Relaxed structures: Fm-3m GeTe(110) on P42/nmc HfO2(100)

3 cells of GeTe(110) on 4 of HfO2(100), with [1-1-2] along [010]; the film is strained by +0.1% and −2.1% in the plane and +0.5% along its normal. The learned potential PET-MAD placed the film on the substrate, for up to three pairs of terminations. DFT then relaxed up to 6 Å on each side of the interface, with the rest of the substrate held and the rest of the film rigid, and the same atoms of each slab alone.

The interface (33 Ge, 44 Hf, 88 O and 33 Te atoms), relaxed in r2SCAN+rVV10:
198
Lattice="7.1284 0 0 0 10.3046 0 0 0 56" pbc="T T F"
O 1.782 0.911 7.078
O 5.346 0.911 7.078
O 1.781 3.343 7.143
O 5.345 3.343 7.143
O 1.782 6.063 7.078
O 5.346 6.063 7.078
O 1.781 8.495 7.143
O 5.345 8.495 7.143
Hf -0.001 2.046 7.418
Hf 3.564 2.046 7.418
Hf -0.001 7.199 7.418
Hf 3.564 7.199 7.418
Hf 1.782 4.676 8.683
Hf 5.347 4.676 8.683
Hf 1.782 9.829 8.683
Hf 5.347 9.829 8.683
O 0.001 0.693 8.93
O 3.565 0.693 8.93
O 0.001 5.846 8.93
O 3.565 5.846 8.93
O 3.563 3.313 8.977
O 7.128 3.313 8.977
O 3.563 8.465 8.977
O 7.128 8.465 8.977
O 1.781 4.135 10.743
O 5.345 4.135 10.743
O 1.781 9.288 10.743
O 5.345 9.288 10.743
O 1.783 1.568 10.899
O 5.347 1.568 10.899
Hf 0.002 2.522 10.909
Hf 3.566 2.522 10.909
O 1.783 6.72 10.899
O 5.347 6.72 10.899
Hf 0.002 7.675 10.909
Hf 3.566 7.675 10.909
Hf 1.782 0 12.582
Hf 5.346 0 12.582
O 0 1.038 12.582
O 3.564 1.038 12.582
O 0 3.615 12.582
O 3.564 3.615 12.582
Hf 1.782 5.152 12.582
Hf 5.346 5.152 12.582
O 0 6.191 12.582
O 3.564 6.191 12.582
O 0 8.767 12.582
O 3.564 8.767 12.582
O 1.782 1.538 14.365
O 5.346 1.538 14.365
Hf 0 2.576 14.365
Hf 3.564 2.576 14.365
O 1.782 4.114 14.365
O 5.346 4.114 14.365
O 1.782 6.69 14.365
O 5.346 6.69 14.365
Hf 0 7.729 14.365
Hf 3.564 7.729 14.365
O 1.782 9.266 14.365
O 5.346 9.266 14.365
Hf 1.782 0 16.147
Hf 5.346 0 16.147
O 0 1.038 16.147
O 3.564 1.038 16.147
O 0 3.615 16.147
O 3.564 3.615 16.147
Hf 1.782 5.152 16.147
Hf 5.346 5.152 16.147
O 0 6.191 16.147
O 3.564 6.191 16.147
O 0 8.767 16.147
O 3.564 8.767 16.147
O 1.782 1.538 17.929
O 5.346 1.538 17.929
Hf 0 2.576 17.929
Hf 3.564 2.576 17.929
O 1.782 4.114 17.929
O 5.346 4.114 17.929
O 1.782 6.69 17.929
O 5.346 6.69 17.929
Hf 0 7.729 17.929
Hf 3.564 7.729 17.929
O 1.782 9.266 17.929
O 5.346 9.266 17.929
Hf 1.782 0 19.711
Hf 5.346 0 19.711
O 0 1.038 19.711
O 3.564 1.038 19.711
O 0 3.615 19.711
O 3.564 3.615 19.711
Hf 1.782 5.152 19.711
Hf 5.346 5.152 19.711
O 0 6.191 19.711
O 3.564 6.191 19.711
O 0 8.767 19.711
O 3.564 8.767 19.711
O 1.793 1.547 21.444
O 5.354 1.582 21.384
Hf 0.011 2.508 21.413
Hf -0.001 7.734 21.446
Hf 3.583 2.551 21.457
O 1.82 4.131 21.487
O 5.258 4.158 21.54
O 1.768 6.688 21.499
Hf 3.565 7.713 21.456
O 1.797 9.271 21.526
O 5.344 9.289 21.498
O 5.362 6.707 21.556
O 0.054 3.537 23.183
O 3.63 0.92 23.256
O 7.116 0.93 23.265
Hf 1.772 4.951 23.343
O 3.626 8.686 23.295
O 7.083 8.686 23.275
O 3.436 3.524 23.351
O 3.481 6.113 23.381
Hf 5.346 5.017 23.474
O 0.08 6.112 23.485
Hf 5.369 10.049 23.489
Hf 1.809 10.141 23.455
Hf 7.092 2.342 24.833
Hf 3.701 2.294 24.925
O 5.407 3.653 24.941
O 1.83 1.37 24.966
Hf 3.606 7.552 24.975
Hf 7.089 7.565 24.994
O 1.762 8.81 24.991
O 5.363 1.165 25.105
O 5.304 6.378 25.074
O 5.393 8.837 25.138
O 1.463 3.903 25.192
O 1.906 6.385 25.558
Ge 1.52 4.945 26.765
Te 3.861 3.56 27.68
Te 1.577 0.136 27.875
Ge 6.649 1.907 27.914
Ge 4.18 8.418 27.904
Te 6.503 7.101 27.981
Te 5.145 0.215 29.499
Ge 2.811 1.861 29.619
Te 2.818 7.079 29.824
Ge 0.597 8.793 29.823
Te 0.366 3.558 29.928
Ge 5.261 5.221 29.867
Ge 6.487 1.839 32.015
Te 3.949 3.604 32.006
Te 6.306 6.981 31.995
Ge 4.002 8.55 32.01
Te 1.585 0.186 32.078
Ge 1.705 5.191 32.109
Te 5.123 0.168 34.071
Ge 2.747 1.885 34.071
Te 0.37 3.603 34.071
Ge 5.123 5.32 34.071
Te 2.747 7.038 34.071
Ge 0.37 8.755 34.071
Te 1.559 0.168 36.183
Ge 6.311 1.885 36.183
Te 3.935 3.603 36.183
Ge 1.559 5.32 36.183
Te 6.311 7.038 36.183
Ge 3.935 8.755 36.183
Te 5.123 0.168 38.296
Ge 2.747 1.885 38.296
Te 0.37 3.603 38.296
Ge 5.123 5.32 38.296
Te 2.747 7.038 38.296
Ge 0.37 8.755 38.296
Te 1.559 0.168 40.408
Ge 6.311 1.885 40.408
Te 3.935 3.603 40.408
Ge 1.559 5.32 40.408
Te 6.311 7.038 40.408
Ge 3.935 8.755 40.408
Te 5.123 0.168 42.52
Ge 2.747 1.885 42.52
Te 0.37 3.603 42.52
Ge 5.123 5.32 42.52
Te 2.747 7.038 42.52
Ge 0.37 8.755 42.52
Ge 6.186 1.991 44.475
Ge 1.434 5.425 44.475
Ge 3.81 8.86 44.475
Te 1.59 0.134 44.568
Te 3.966 3.569 44.568
Te 6.342 7.003 44.568
Te 5.175 0.131 46.736
Te 0.423 3.566 46.736
Te 2.799 7.001 46.736
Ge 2.705 1.912 46.992
Ge 5.081 5.346 46.992
Ge 0.328 8.781 46.992
Ge 6.195 1.979 48.585
Ge 1.443 5.413 48.585
Ge 3.819 8.848 48.585
Te 1.616 0.112 48.893
Te 3.992 3.547 48.893
Te 6.369 6.982 48.893

The strained slab of Fm-3m GeTe(110) alone (33 Ge and 33 Te atoms), relaxed in r2SCAN+rVV10:
66
Lattice="7.1284 0 0 0 10.3046 0 0 0 34.56" pbc="T T F"
Te 1.613 0.101 6.708
Te 3.989 3.536 6.708
Te 6.366 6.971 6.708
Ge 6.174 1.973 6.993
Ge 1.422 5.408 6.993
Ge 3.798 8.843 6.993
Ge 2.712 1.907 8.589
Ge 5.088 5.342 8.589
Ge 0.336 8.777 8.589
Te 5.169 0.112 8.84
Te 0.417 3.547 8.84
Te 2.793 6.982 8.841
Te 1.579 0.119 11.003
Te 3.955 3.554 11.003
Te 6.332 6.989 11.003
Ge 6.178 1.995 11.103
Ge 1.425 5.43 11.103
Ge 3.801 8.865 11.103
Te 5.136 0.146 13.061
Ge 2.76 1.864 13.061
Te 0.384 3.581 13.061
Ge 5.136 5.298 13.061
Te 2.76 7.016 13.061
Ge 0.384 8.733 13.061
Te 1.572 0.146 15.174
Ge 6.324 1.864 15.174
Te 3.948 3.581 15.174
Ge 1.572 5.298 15.174
Te 6.324 7.016 15.174
Ge 3.948 8.733 15.174
Te 5.136 0.146 17.286
Ge 2.76 1.864 17.286
Te 0.384 3.581 17.286
Ge 5.136 5.298 17.286
Te 2.76 7.016 17.286
Ge 0.384 8.733 17.286
Te 1.572 0.146 19.398
Ge 6.324 1.864 19.398
Te 3.948 3.581 19.398
Ge 1.572 5.298 19.398
Te 6.324 7.016 19.398
Ge 3.948 8.733 19.398
Te 5.136 0.146 21.511
Ge 2.76 1.864 21.511
Te 0.384 3.581 21.511
Ge 5.136 5.298 21.511
Te 2.76 7.016 21.511
Ge 0.384 8.733 21.511
Ge 6.199 1.969 23.465
Ge 1.447 5.404 23.465
Ge 3.823 8.839 23.465
Te 1.603 0.112 23.558
Te 3.979 3.547 23.558
Te 6.355 6.982 23.558
Te 5.188 0.109 25.726
Te 0.436 3.544 25.726
Te 2.812 6.979 25.726
Ge 2.718 1.89 25.983
Ge 5.094 5.325 25.983
Ge 0.342 8.76 25.983
Ge 6.208 1.957 27.575
Ge 1.456 5.392 27.575
Ge 3.832 8.827 27.575
Te 1.629 0.091 27.884
Te 4.005 3.526 27.884
Te 6.382 6.96 27.884
